Relaxed structures from a DFT study of interstitial H near the interface of amorphous HfO2 on amorphous InGa3Zn2O8

They can include metastable forms and reference structures, such as a clean host or a free molecule. Learned potentials proposed many of the starting structures, and made any amorphous part.

A periodic cell (Ga30HHf40In10O160Zn20, net moment 1 μB), relaxed in r2SCAN:
261
Lattice="11 0 0 0 11 0 0 0 25.96" pbc="T T T"
Ga 0.841 4.836 0.185
O 0.655 1.348 0.381
Ga 1.771 9.389 0.557
O 4.223 10.986 0.648
O 4.498 5.754 0.715
O 10.287 5.872 0.905
O 0.309 8.245 0.886
O 3.383 8.458 0.874
Zn 4.772 1.865 1.04
In 9.755 2.433 1.108
O 7.794 9.94 1.265
O 1.81 5.556 1.635
Zn 7.334 0.838 1.726
O 7.156 5.862 1.702
Zn 7.06 7.973 1.781
In 9.834 9.766 1.875
O 1.101 10.417 1.959
O 6.25 2.611 2.122
Zn 5.718 4.557 2.105
Ga 4.482 9.775 2.084
Ga 1.421 1.32 2.152
O 3.169 2.045 2.2
Ga 0.475 6.804 2.252
O 0.597 3.066 2.368
O 8.976 7.749 2.377
O 9.351 0.847 2.454
O 8.885 3.738 2.528
In 3.45 6.767 2.464
Ga 8.858 5.629 2.568
Zn 2.633 3.86 2.71
O 5.215 8.079 2.822
O 5.792 0.04 2.927
O 1.699 7.887 3.097
O 4.238 4.913 3.364
O 10.579 5.808 3.535
O 3.374 10.158 3.51
Zn 7.571 2.849 3.638
Zn 4.06 1.004 3.734
Ga 1.523 9.68 3.75
Ga 0.163 4.089 3.892
O 10.314 9.635 3.991
O 1.178 0.777 4.076
O 8.171 6.033 4.322
In 10.087 0.797 4.521
O 1.897 4.309 4.55
In 9.03 7.954 4.528
Ga 6.736 10.653 4.453
Ga 5.416 7.883 4.701
O 7.071 8.882 4.674
O 8.01 0.986 4.913
O 3.449 6.914 4.852
O 10.225 2.982 5.021
O 6.578 3.557 5.078
Ga 3.477 5.061 5.172
O 3.673 2.005 5.26
Ga 7.184 5.179 5.567
O 1.612 9.31 5.597
O 5.859 6.428 5.705
O 5.852 0.248 5.954
In 1.903 1.271 6.039
Ga 2.751 8.021 6.139
Zn 5.056 2.905 6.182
O 4.563 8.688 6.343
O 9.721 7.92 6.478
O 10.82 0.343 6.563
Zn 0.01 9.331 6.697
Ga 7.447 1.111 6.756
Ga 10.426 3.415 6.8
O 4.071 4.535 6.851
Ga 4.735 10.38 7.105
O 1.054 2.703 7.311
O 7.905 5.195 7.288
O 10.512 5.169 7.277
O 3.029 0.025 7.398
Zn 5.648 7.23 7.411
O 6.305 2.322 7.572
O 9.082 2.322 7.568
Ga 9.106 6.616 7.627
O 2.029 7.425 7.718
O 8.311 10.761 7.776
Ga 9.922 0.641 8.217
O 7.392 7.648 8.237
Zn 0.921 5.873 8.271
O 5.775 10.408 8.606
In 7.682 3.604 8.68
O 0.386 9.829 8.668
Ga 4.2 4.659 8.79
O 4.544 6.647 8.891
Ga 7.441 9.426 8.851
Ga 2.194 10.341 8.901
Zn 1.75 2.662 9.026
O 3.76 2.857 9.148
Zn 5.461 1.511 9.17
O 10.197 6.903 9.218
Ga 2.847 7.388 9.454
O 6.003 4.607 9.628
O 2.359 5.461 9.603
O 3.458 9.177 9.575
O 1.945 0.779 9.982
Ga 10.712 8.69 10.011
O 9.906 1.024 10.059
O 7.169 2.039 10.083
O 8.938 9.343 10.134
In 6.329 6.643 10.182
O 8.862 4.158 10.458
O 6.418 8.834 10.489
O 1.336 7.843 10.606
Ga 9.553 5.873 10.68
Ga 4.856 9.882 10.68
O 4.851 0.703 10.796
O 1.123 3.144 10.774
Ga 8.291 0.918 11.009
Zn 0.485 0.455 11.154
In 3.323 1.999 11.193
O 8.149 6.862 11.2
Ga 1.842 4.812 11.408
Zn 7.194 3.468 11.532
O 3.541 4.029 11.69
O 10.974 5.332 11.699
Ga 7.946 8.802 11.687
O 5.085 6.688 11.872
O 0.085 9.614 11.862
In 10.251 3.137 11.997
O 7.678 10.677 12.219
O 4.494 9.363 12.395
O 8.329 2.096 12.504
Ga 4.743 5.062 12.516
Ga 1.139 8.056 12.493
O 10.987 1.305 12.849
O 2.109 6.341 12.824
O 2.83 0.962 12.936
O 6.24 4.12 12.991
Zn 5.684 8.062 13.186
O 1.309 3.753 13.341
O 10.593 7.423 13.422
O 7.584 8.255 13.39
Zn 10.355 10.404 13.459
Zn 3.446 10.234 13.632
O 9.72 4.182 13.815
Hf 0.245 5.527 13.864
Hf 7.412 0.813 14.067
Hf 1.582 1.98 14.084
O 2.107 8.625 14.071
O 4.29 5.238 14.368
Zn 8.929 7.48 14.52
O 5.729 2.02 14.71
Hf 3.177 6.92 14.695
O 8.9 10.67 14.727
Hf 5.718 4.01 15.041
O 4.92 7.937 14.974
O 0.489 10.732 15.06
O 8.48 2.135 15.329
O 6.111 10.611 15.268
O 1.66 5.673 15.358
O 3.061 2.463 15.506
O 3.28 10.59 15.532
O 7.314 5.056 15.602
O 10.071 5.946 15.621
O 0.45 2.136 15.771
Hf 9.12 4.089 15.796
Hf 9.943 0.831 16.084
Hf 4.608 0.973 16.108
Hf 1.568 9.444 16.141
O 7.959 7.877 16.151
Hf 6.171 8.856 16.402
O 2.707 7.657 16.602
O 10.996 8.094 16.724
O 5.407 3.951 17.044
O 10.962 4.092 17.042
Hf 0.683 6.189 17.064
Hf 1.839 2.961 17.151
O 10.102 10.369 17.491
O 5.968 1.214 17.605
O 5.487 7.186 17.557
O 8.44 4.26 17.729
Hf 9.136 8.476 17.735
Hf 6.846 5.615 17.796
O 9.535 1.828 17.866
O 3.502 1.853 17.897
O 4.937 9.723 17.898
O 7.489 9.678 17.898
O 2.147 10.065 17.903
O 2.192 4.806 18.003
Hf 3.695 8.077 18.416
O 1.048 1.738 18.575
O 8.252 6.824 18.674
Hf 5.283 2.834 18.796
Hf 10.055 3.633 18.884
O 10.757 5.748 18.9
O 1.664 7.497 18.989
Hf 10.117 0.42 19.221
Hf 6.421 10.935 19.187
Hf 2.695 0.465 19.314
O 6.097 4.756 19.436
O 10.117 8.429 19.569
O 3.856 6.452 19.67
O 6.927 2.094 19.799
Hf 1.801 5.602 19.899
O 4.649 0.919 19.984
O 3.278 9.411 20.086
O 8.392 10.808 20.087
O 0.784 10.762 20.206
O 0.748 3.883 20.3
O 8.879 4.505 20.293
O 9.873 2.066 20.449
O 4.201 3.435 20.437
Hf 9.474 6.474 20.437
Hf 0.973 8.742 20.503
O 6.164 9.717 20.892
O 2.387 1.578 21.124
Hf 4.761 5.32 21.172
Hf 7.604 3.251 21.278
O 0.413 6.753 21.265
O 8.022 7.63 21.28
Hf 0.585 2.271 21.494
O 2.683 5.554 21.725
Hf 8.127 9.562 21.695
Hf 4.377 9.037 21.848
Hf 4.217 2.006 21.995
O 6.653 4.901 22
O 5.309 7.184 22.025
O 10.298 9.382 21.988
O 2.29 8.404 22.126
O 6.23 2.142 22.519
O 9.131 5.726 22.52
O 4.25 10.953 22.507
O 8.725 2.711 22.913
O 4.258 3.965 22.917
Hf 7.234 6.683 22.968
H 8.87 0.902 23.062
O 0.497 3.462 23.093
Hf 1.646 6.71 23.054
O 0.403 0.941 23.213
O 8.685 10.969 23.308
O 7.288 8.801 23.44
Hf 9.688 4.31 23.815
Hf 10.848 10.072 23.751
O 3.164 1.694 24.001
O 0.485 8.161 24.039
O 4.257 8.916 23.998
Hf 7.01 2.251 24.448
O 3.105 6.352 24.393
O 0.274 5.756 24.467
O 5.794 5.993 24.469
Hf 3.93 10.851 24.544
O 6.041 0.32 24.684
Hf 1.274 2.164 24.655
Hf 4.12 4.501 24.798
O 8.404 6.723 24.771
O 1.86 10.296 24.908
O 8.001 3.985 24.96
O 9.567 9.433 25.24
Hf 7.487 9.98 25.154
O 5.383 3.014 25.44
O 2.306 3.826 25.447
Hf 10.181 7.341 25.351
Hf 4.61 7.463 25.37
O 10.646 3.482 25.507
O 8.187 1.285 25.832
Zn 7.216 5.508 25.81
O 6.236 8.48 25.956

A periodic cell (Ga30HHf40In10O160Zn20, net moment 1 μB), relaxed in r2SCAN:
261
Lattice="11 0 0 0 11 0 0 0 25.96" pbc="T T T"
Ga 0.828 4.827 0.229
O 0.64 1.356 0.379
Ga 1.788 9.383 0.553
O 4.226 10.995 0.65
O 4.486 5.751 0.71
O 10.265 5.841 0.929
O 0.454 8.125 0.851
O 3.415 8.469 0.893
Zn 4.751 1.873 1.048
In 9.74 2.434 1.11
O 7.713 9.99 1.269
Zn 7.294 0.865 1.718
O 1.817 5.535 1.667
O 7.168 5.854 1.655
Zn 7.061 7.984 1.77
In 9.79 9.803 1.828
O 1.049 10.398 1.936
Ga 1.4 1.314 2.149
O 6.232 2.62 2.123
Zn 5.724 4.572 2.103
Ga 4.481 9.781 2.092
O 3.148 2.043 2.201
Ga 0.496 6.796 2.272
O 8.993 7.784 2.311
O 0.583 3.072 2.365
O 9.336 0.855 2.459
O 8.869 3.733 2.528
Ga 8.867 5.618 2.525
In 3.457 6.776 2.474
Zn 2.638 3.857 2.72
O 5.225 8.083 2.832
O 5.758 0.058 2.957
O 1.704 7.874 3.143
O 4.245 4.915 3.366
O 10.566 5.817 3.546
O 3.337 10.166 3.486
Zn 7.563 2.844 3.641
Zn 4.042 1.001 3.738
Ga 1.491 9.675 3.739
Ga 0.163 4.095 3.894
O 10.314 9.636 3.965
O 1.166 0.778 4.062
O 8.135 6.06 4.261
In 10.08 0.798 4.514
In 9.047 7.952 4.489
Ga 6.735 10.661 4.455
O 1.897 4.315 4.554
Ga 5.442 7.887 4.704
O 7.092 8.893 4.665
O 8.008 0.998 4.913
O 3.467 6.914 4.858
O 10.225 2.986 5.02
O 6.577 3.568 5.075
Ga 3.481 5.064 5.174
O 3.668 2.005 5.265
Ga 7.201 5.19 5.545
O 1.615 9.329 5.596
O 5.88 6.438 5.713
O 5.863 0.251 5.966
In 1.9 1.251 6.032
Ga 2.758 8.035 6.124
Zn 5.061 2.903 6.18
O 4.575 8.696 6.337
O 9.728 7.912 6.45
O 10.817 0.338 6.552
Zn 0.008 9.326 6.689
Ga 7.457 1.115 6.76
Ga 10.435 3.413 6.798
O 4.078 4.536 6.85
Ga 4.745 10.382 7.112
O 1.056 2.684 7.309
O 7.931 5.191 7.264
O 10.532 5.168 7.269
O 3.039 0.026 7.398
Zn 5.657 7.239 7.413
O 6.315 2.327 7.572
O 9.09 2.321 7.569
Ga 9.122 6.615 7.612
O 2.044 7.431 7.708
O 8.321 10.763 7.779
Ga 9.934 0.641 8.216
O 7.409 7.645 8.235
Zn 0.94 5.876 8.256
O 5.785 10.402 8.614
In 7.693 3.611 8.675
O 0.394 9.832 8.66
Ga 4.213 4.662 8.785
Ga 7.456 9.423 8.85
O 4.559 6.652 8.892
Ga 2.202 10.341 8.897
Zn 1.766 2.66 9.018
O 3.774 2.859 9.143
Zn 5.478 1.518 9.171
O 10.211 6.904 9.206
Ga 2.861 7.391 9.443
O 6.017 4.612 9.619
O 2.376 5.462 9.593
O 3.469 9.179 9.57
O 1.958 0.777 9.979
Ga 10.725 8.688 10.003
O 9.921 1.027 10.059
O 7.183 2.046 10.087
O 8.955 9.345 10.132
In 6.348 6.643 10.18
O 8.877 4.158 10.456
O 6.437 8.832 10.489
O 1.349 7.841 10.597
Ga 9.572 5.873 10.67
Ga 4.874 9.883 10.667
O 4.868 0.704 10.794
O 1.146 3.145 10.77
Ga 8.305 0.919 11.007
Zn 0.499 0.452 11.152
In 3.338 2.001 11.184
O 8.17 6.862 11.198
Ga 1.863 4.817 11.397
Zn 7.219 3.468 11.544
O 3.56 4.03 11.684
O 10.993 5.331 11.689
Ga 7.966 8.801 11.684
O 5.112 6.681 11.875
O 0.103 9.613 11.858
In 10.275 3.132 11.989
O 7.7 10.676 12.22
O 4.508 9.355 12.381
O 8.354 2.092 12.507
Ga 4.765 5.056 12.514
Ga 1.158 8.054 12.484
O 2.127 6.339 12.813
O 2.856 0.962 12.93
O 0.016 1.303 12.852
O 6.255 4.111 13.005
Zn 5.702 8.063 13.181
O 1.327 3.753 13.339
O 10.613 7.423 13.415
O 7.601 8.257 13.386
Zn 10.379 10.401 13.459
Zn 3.461 10.228 13.615
O 9.735 4.18 13.804
Hf 0.261 5.525 13.852
Hf 7.445 0.803 14.071
Hf 1.615 1.983 14.077
O 2.129 8.619 14.064
O 4.3 5.231 14.364
Zn 8.955 7.491 14.509
O 5.77 2.013 14.715
Hf 3.196 6.916 14.687
O 8.927 10.66 14.735
O 4.942 7.924 14.971
Hf 5.712 3.998 15.051
O 0.503 10.707 15.062
O 8.524 2.125 15.334
O 1.677 5.671 15.347
O 6.135 10.593 15.265
O 3.114 2.481 15.483
O 3.299 10.584 15.515
O 7.312 5.037 15.62
O 10.085 5.944 15.61
O 0.507 2.102 15.779
Hf 9.129 4.09 15.781
Hf 9.976 0.818 16.095
Hf 4.632 0.956 16.089
O 7.987 7.868 16.143
Hf 1.593 9.432 16.136
Hf 6.196 8.83 16.399
O 2.736 7.647 16.601
O 0.021 8.086 16.716
O 10.979 4.079 17.016
Hf 0.693 6.178 17.049
Hf 1.874 2.969 17.135
O 5.412 3.958 17.071
O 10.119 10.355 17.499
O 5.974 1.182 17.597
O 5.52 7.15 17.562
O 8.478 4.245 17.724
Hf 9.158 8.466 17.729
Hf 6.868 5.569 17.814
O 3.52 1.838 17.87
O 9.56 1.802 17.886
O 4.962 9.682 17.905
O 7.508 9.66 17.897
O 2.173 10.075 17.887
O 2.199 4.812 17.995
Hf 3.723 8.048 18.417
O 1.086 1.788 18.582
O 8.258 6.813 18.682
Hf 5.279 2.792 18.786
Hf 10.106 3.609 18.87
O 10.777 5.746 18.887
O 1.694 7.507 18.996
Hf 10.1 0.383 19.25
Hf 6.425 10.897 19.19
Hf 2.702 0.468 19.296
O 6.221 4.646 19.493
O 10.152 8.421 19.544
O 3.874 6.388 19.647
O 6.934 2.062 19.768
Hf 1.804 5.619 19.894
O 4.652 0.909 19.969
O 3.296 9.392 20.086
O 8.378 10.793 20.102
O 0.813 10.764 20.174
O 0.771 3.901 20.303
O 8.926 4.481 20.279
O 4.23 3.43 20.446
Hf 9.479 6.492 20.424
O 9.93 2.04 20.456
Hf 0.989 8.756 20.503
O 6.156 9.735 20.918
O 2.413 1.573 21.124
Hf 7.502 3.352 21.15
Hf 4.71 5.328 21.221
O 0.413 6.775 21.264
O 8.076 7.678 21.319
Hf 0.628 2.296 21.481
O 2.661 5.59 21.74
Hf 8.121 9.629 21.79
Hf 4.386 9.059 21.859
O 10.285 9.46 21.932
Hf 4.222 2.008 22.012
O 6.609 4.933 22.011
O 5.287 7.195 22.006
O 2.284 8.44 22.146
O 6.252 2.179 22.495
O 9.121 5.69 22.453
O 4.261 10.973 22.527
H 9.124 1.785 22.78
O 8.759 2.688 22.847
O 4.226 3.97 22.929
Hf 7.231 6.698 22.953
O 0.472 3.486 23.09
Hf 1.625 6.77 23.069
O 0.369 0.97 23.209
O 8.681 10.829 23.432
O 7.19 8.747 23.466
Hf 10.69 10.142 23.736
Hf 9.729 4.413 23.834
O 3.139 1.704 24
O 0.343 8.191 23.975
O 4.246 8.926 24.01
O 3.086 6.372 24.397
Hf 6.964 2.226 24.451
O 0.277 5.779 24.495
O 5.778 5.992 24.457
Hf 3.887 10.853 24.559
O 6.03 0.323 24.692
Hf 1.254 2.178 24.659
O 8.457 6.645 24.72
O 7.973 3.987 24.82
Hf 4.097 4.523 24.816
O 1.858 10.301 24.92
Hf 7.495 9.986 25.127
O 5.362 3.015 25.438
Hf 10.177 7.37 25.397
Hf 4.625 7.476 25.371
O 9.584 9.43 25.434
O 10.628 3.492 25.512
O 2.287 3.833 25.459
O 8.179 1.35 25.849
Zn 7.212 5.481 25.768
O 6.271 8.43 25.946

A periodic cell (Ga30HHf40In10O160Zn20, charge -1), relaxed in r2SCAN:
261
Lattice="11 0 0 0 11 0 0 0 25.96" pbc="T T T"
O 6.137 8.462 0.046
Ga 0.876 4.786 0.133
O 0.607 1.31 0.483
Ga 1.785 9.406 0.53
O 4.301 10.996 0.681
O 4.488 5.747 0.751
O 0.44 8.138 0.842
O 10.262 5.832 0.901
O 3.388 8.461 0.903
Zn 4.778 1.894 1
In 9.785 2.447 1.112
O 7.739 9.924 1.266
O 1.804 5.515 1.628
Zn 7.307 0.814 1.683
O 7.175 5.854 1.669
Zn 7.071 7.959 1.742
In 9.816 9.791 1.801
Zn 5.688 4.578 2.02
O 1.084 10.358 1.985
Ga 4.507 9.75 2.075
Ga 1.42 1.287 2.187
O 3.171 2.016 2.215
O 6.194 2.633 2.166
Ga 0.491 6.771 2.223
O 9.005 7.755 2.343
O 0.611 3.045 2.421
O 9.339 0.84 2.483
Ga 8.884 5.624 2.511
In 3.446 6.755 2.451
O 8.911 3.736 2.554
Zn 2.612 3.848 2.675
O 5.221 8.056 2.85
O 5.81 0.036 2.966
O 1.7 7.82 3.155
O 4.226 4.894 3.37
O 10.583 5.812 3.539
O 3.383 10.136 3.505
Zn 7.538 2.887 3.59
Zn 4.089 0.994 3.705
Ga 1.536 9.626 3.735
Ga 0.152 4.089 3.899
O 10.307 9.617 3.985
O 1.179 0.747 4.096
O 8.167 6.029 4.286
In 10.084 0.776 4.498
In 9.054 7.934 4.482
Ga 6.757 10.625 4.466
O 1.889 4.282 4.578
Ga 5.432 7.856 4.705
O 7.087 8.857 4.705
O 3.475 6.895 4.884
O 8.03 0.934 4.958
O 10.235 2.963 5.034
O 6.63 3.525 5.118
Ga 3.467 5.04 5.156
O 3.698 1.954 5.272
Ga 7.213 5.172 5.549
O 1.622 9.298 5.599
O 5.885 6.411 5.719
O 5.864 0.217 5.971
In 1.913 1.247 6.022
Ga 2.759 8.007 6.141
Zn 5.07 2.892 6.167
O 4.572 8.672 6.36
O 9.728 7.888 6.455
O 10.812 0.317 6.563
Zn 0.002 9.312 6.667
Ga 7.445 1.087 6.764
Ga 10.44 3.387 6.802
O 4.075 4.515 6.841
Ga 4.737 10.365 7.114
O 1.058 2.652 7.314
O 10.529 5.136 7.297
O 7.931 5.181 7.277
O 3.029 0.005 7.399
Zn 5.655 7.216 7.413
O 6.305 2.301 7.577
O 9.089 2.303 7.574
Ga 9.114 6.605 7.62
O 2.031 7.415 7.721
O 8.303 10.741 7.793
Ga 9.92 0.616 8.209
O 7.398 7.635 8.238
Zn 0.924 5.865 8.282
O 5.767 10.39 8.625
In 7.688 3.587 8.668
O 0.385 9.805 8.659
Ga 4.204 4.65 8.773
O 4.542 6.639 8.886
Ga 7.439 9.407 8.865
Ga 2.188 10.322 8.897
Zn 1.764 2.648 9.023
Zn 5.452 1.525 9.183
O 3.763 2.856 9.153
O 10.197 6.893 9.21
Ga 2.846 7.375 9.459
O 6.009 4.605 9.583
O 2.362 5.454 9.604
O 3.454 9.164 9.577
O 1.94 0.764 9.967
O 9.904 0.99 10.04
Ga 10.714 8.681 10.016
O 7.175 2.025 10.078
O 8.941 9.315 10.138
In 6.319 6.628 10.19
O 8.861 4.15 10.434
O 6.421 8.821 10.492
O 1.331 7.833 10.606
Ga 9.55 5.862 10.675
Ga 4.861 9.883 10.672
O 4.827 0.706 10.791
O 1.125 3.133 10.759
Ga 8.304 0.914 11.019
Zn 0.485 0.436 11.144
In 3.293 1.991 11.221
O 8.142 6.844 11.189
Ga 1.835 4.795 11.42
Zn 7.202 3.456 11.527
O 3.534 4.021 11.693
O 10.971 5.321 11.683
Ga 7.951 8.789 11.701
O 5.061 6.685 11.86
O 0.078 9.602 11.87
In 10.25 3.144 12.02
O 7.691 10.663 12.217
O 4.508 9.375 12.389
O 8.324 2.097 12.498
Ga 4.72 5.066 12.533
Ga 1.125 8.039 12.502
O 10.94 1.281 12.804
O 2.105 6.321 12.821
O 2.763 0.93 12.926
O 6.232 4.13 12.949
Zn 5.679 8.058 13.188
O 1.264 3.711 13.322
O 10.572 7.401 13.403
O 7.586 8.222 13.392
Zn 10.363 10.412 13.481
Zn 3.448 10.226 13.636
O 9.684 4.207 13.8
Hf 0.239 5.518 13.872
Hf 7.388 0.801 14.091
Hf 1.501 1.922 14.112
O 2.091 8.625 14.061
O 4.31 5.245 14.382
Zn 8.898 7.402 14.552
O 5.681 2.024 14.693
Hf 3.171 6.925 14.713
O 8.917 10.679 14.738
Hf 5.78 4.024 15.03
O 4.908 7.95 14.961
O 0.553 10.868 15.068
O 8.408 2.127 15.341
O 6.113 10.62 15.259
O 1.649 5.674 15.361
O 2.939 2.392 15.523
O 3.304 10.566 15.53
O 7.369 5.059 15.56
O 10.078 5.934 15.62
O 0.253 2.308 15.696
Hf 9.178 4.044 15.823
Hf 9.914 0.862 16.118
Hf 4.582 0.994 16.127
O 7.939 7.859 16.174
Hf 1.56 9.474 16.163
Hf 6.161 8.87 16.42
O 2.686 7.681 16.59
O 10.983 8.122 16.694
O 5.41 3.944 16.995
O 10.962 4.14 17.111
Hf 0.69 6.218 17.094
Hf 1.794 2.995 17.167
O 5.462 7.21 17.537
O 10.129 10.397 17.507
O 5.954 1.232 17.598
O 8.426 4.292 17.702
Hf 9.134 8.503 17.748
Hf 6.855 5.664 17.778
O 3.497 1.911 17.91
O 9.496 1.867 17.878
O 4.945 9.745 17.893
O 7.498 9.721 17.87
O 2.195 10.055 17.899
O 2.212 4.861 17.967
Hf 3.672 8.112 18.43
O 1.032 1.653 18.451
O 8.224 6.866 18.688
Hf 5.283 2.869 18.791
Hf 10.008 3.685 18.929
O 10.737 5.778 18.928
O 1.639 7.514 18.97
Hf 6.416 10.958 19.194
Hf 2.673 0.499 19.337
Hf 10.106 0.46 19.254
O 6.027 4.82 19.368
O 10.119 8.412 19.547
O 3.83 6.485 19.668
O 6.925 2.124 19.801
Hf 1.802 5.619 19.9
O 4.641 0.938 19.986
O 0.842 3.827 20.145
O 3.28 9.428 20.092
O 8.373 10.818 20.101
O 0.784 10.746 20.155
O 8.785 4.577 20.264
O 4.19 3.44 20.42
O 9.859 2.117 20.452
Hf 9.443 6.508 20.481
Hf 0.949 8.755 20.512
O 6.13 9.722 20.849
O 2.345 1.606 21.134
Hf 4.768 5.312 21.152
Hf 7.658 3.192 21.336
O 0.402 6.749 21.28
O 8.018 7.668 21.323
Hf 0.551 2.436 21.606
O 2.667 5.572 21.724
Hf 8.063 9.611 21.76
H 10.275 3.918 21.891
Hf 4.386 9.024 21.859
O 10.264 9.42 21.907
Hf 4.213 1.998 21.985
O 6.663 4.882 21.964
O 5.272 7.148 22.01
O 2.29 8.412 22.114
O 6.223 2.143 22.518
O 4.295 10.939 22.517
O 9.105 5.818 22.641
O 4.25 3.96 22.893
O 8.698 2.612 22.987
Hf 7.201 6.674 22.993
Hf 1.644 6.746 23.057
O 0.383 0.946 23.244
O 0.901 3.42 23.291
O 6.985 8.757 23.376
O 8.649 10.673 23.458
Hf 9.86 4.234 23.669
Hf 10.644 10.142 23.701
O 3.294 1.686 24.042
O 0.398 8.22 23.987
O 4.182 8.885 24.013
Hf 7.152 2.251 24.433
O 3.068 6.289 24.418
O 0.295 5.769 24.477
O 5.778 5.965 24.487
Hf 4.041 10.837 24.563
O 6.146 0.281 24.73
Hf 1.389 2.008 24.735
O 8.071 4.08 24.834
Hf 4.13 4.432 24.779
O 8.296 7.041 24.869
O 1.949 10.444 24.987
Hf 7.502 9.823 25.091
O 5.465 3.037 25.444
Hf 10.187 7.346 25.358
Hf 4.574 7.42 25.363
O 10.706 3.428 25.475
O 9.643 9.471 25.477
O 2.389 3.717 25.591
Zn 7.311 5.53 25.762
O 8.218 1.435 25.955
